Relaxed structures: P42/mnm TiO2(100) on P2/c GdTaO4(010)

4 cells of TiO2(100) on 2 of GdTaO4(010), with [011] along [001]; the film is strained by +3.0% and −2.8% in the plane and +0.2% along its normal. The learned potential PET-MAD placed the film on the substrate, for up to three pairs of terminations. DFT then relaxed up to 6 Å on each side of the interface, with the rest of the substrate held and the rest of the film rigid, and the same atoms of each slab alone.

The strained slab of P42/mnm TiO2(100) alone (64 O and 32 Ti atoms), relaxed in r2SCAN+rVV10:
96
Lattice="0.6189 5.2896 0 -10.282 0 0 0 0 32" pbc="T T F"
O -6.369 1.255 7.051
O -3.644 2.577 7.051
O -0.919 3.9 7.051
O -8.475 5.222 7.051
Ti -7.935 1.066 7.982
Ti -5.21 2.389 7.983
Ti -2.485 3.711 7.982
Ti 0.24 5.033 7.982
O -2.337 0.12 8.776
O -9.893 1.443 8.776
O -7.168 2.765 8.776
O -4.443 4.088 8.776
O -7.408 0.046 9.391
O -4.683 1.369 9.391
O -1.958 2.691 9.391
O -9.514 4.014 9.391
Ti -2.827 1.118 10.245
Ti -0.102 2.44 10.246
Ti -7.659 3.763 10.245
Ti -4.933 5.084 10.246
O -1.115 1.038 11.119
O -8.672 2.361 11.119
O -5.947 3.683 11.119
O -3.221 5.006 11.119
O -6.264 1.038 11.67
O -3.539 2.361 11.67
O -0.814 3.683 11.67
O -8.371 5.006 11.67
Ti -8.013 1.134 12.553
Ti -5.287 2.456 12.553
Ti -2.562 3.779 12.553
Ti 0.163 5.101 12.553
O -9.778 1.265 13.442
O -7.053 2.588 13.442
O -4.328 3.91 13.442
O -1.602 5.233 13.442
O -4.637 1.268 13.965
O -1.912 2.59 13.965
O -9.469 3.913 13.965
O -6.744 5.235 13.965
Ti -2.871 1.135 14.852
Ti -0.146 2.457 14.852
Ti -7.702 3.779 14.852
Ti -4.977 5.102 14.852
O -1.103 1.004 15.739
O -8.659 2.326 15.739
O -5.934 3.648 15.739
O -3.209 4.971 15.739
O -6.244 1.003 16.264
O -3.519 2.325 16.264
O -0.794 3.648 16.264
O -8.35 4.97 16.264
Ti -8.013 1.134 17.149
Ti -5.287 2.456 17.149
Ti -2.562 3.779 17.149
Ti 0.163 5.101 17.149
O -9.778 1.265 18.038
O -7.053 2.588 18.038
O -4.328 3.91 18.038
O -1.602 5.233 18.038
O -4.637 1.268 18.561
O -1.912 2.59 18.561
O -9.469 3.913 18.561
O -6.744 5.235 18.561
Ti -2.871 1.135 19.448
Ti -0.146 2.457 19.448
Ti -7.702 3.779 19.448
Ti -4.977 5.102 19.448
O -1.131 1.049 20.336
O -8.688 2.372 20.336
O -5.963 3.694 20.336
O -3.237 5.016 20.336
O -6.261 1.045 20.884
O -3.536 2.368 20.884
O -0.811 3.69 20.884
O -8.367 5.012 20.884
Ti -7.971 1.111 21.754
Ti -5.246 2.433 21.754
Ti -2.521 3.755 21.754
Ti 0.204 5.078 21.754
O -2.267 0.046 22.617
O -9.823 1.369 22.617
O -7.098 2.691 22.617
O -4.373 4.014 22.617
O -7.486 0.132 23.234
O -4.761 1.454 23.234
O -2.036 2.777 23.234
O -9.592 4.099 23.234
Ti -2.792 1.068 24.017
Ti -0.067 2.39 24.017
Ti -7.623 3.712 24.017
Ti -4.898 5.035 24.017
O -1.231 1.258 24.953
O -8.787 2.58 24.953
O -6.062 3.903 24.953
O -3.337 5.225 24.953
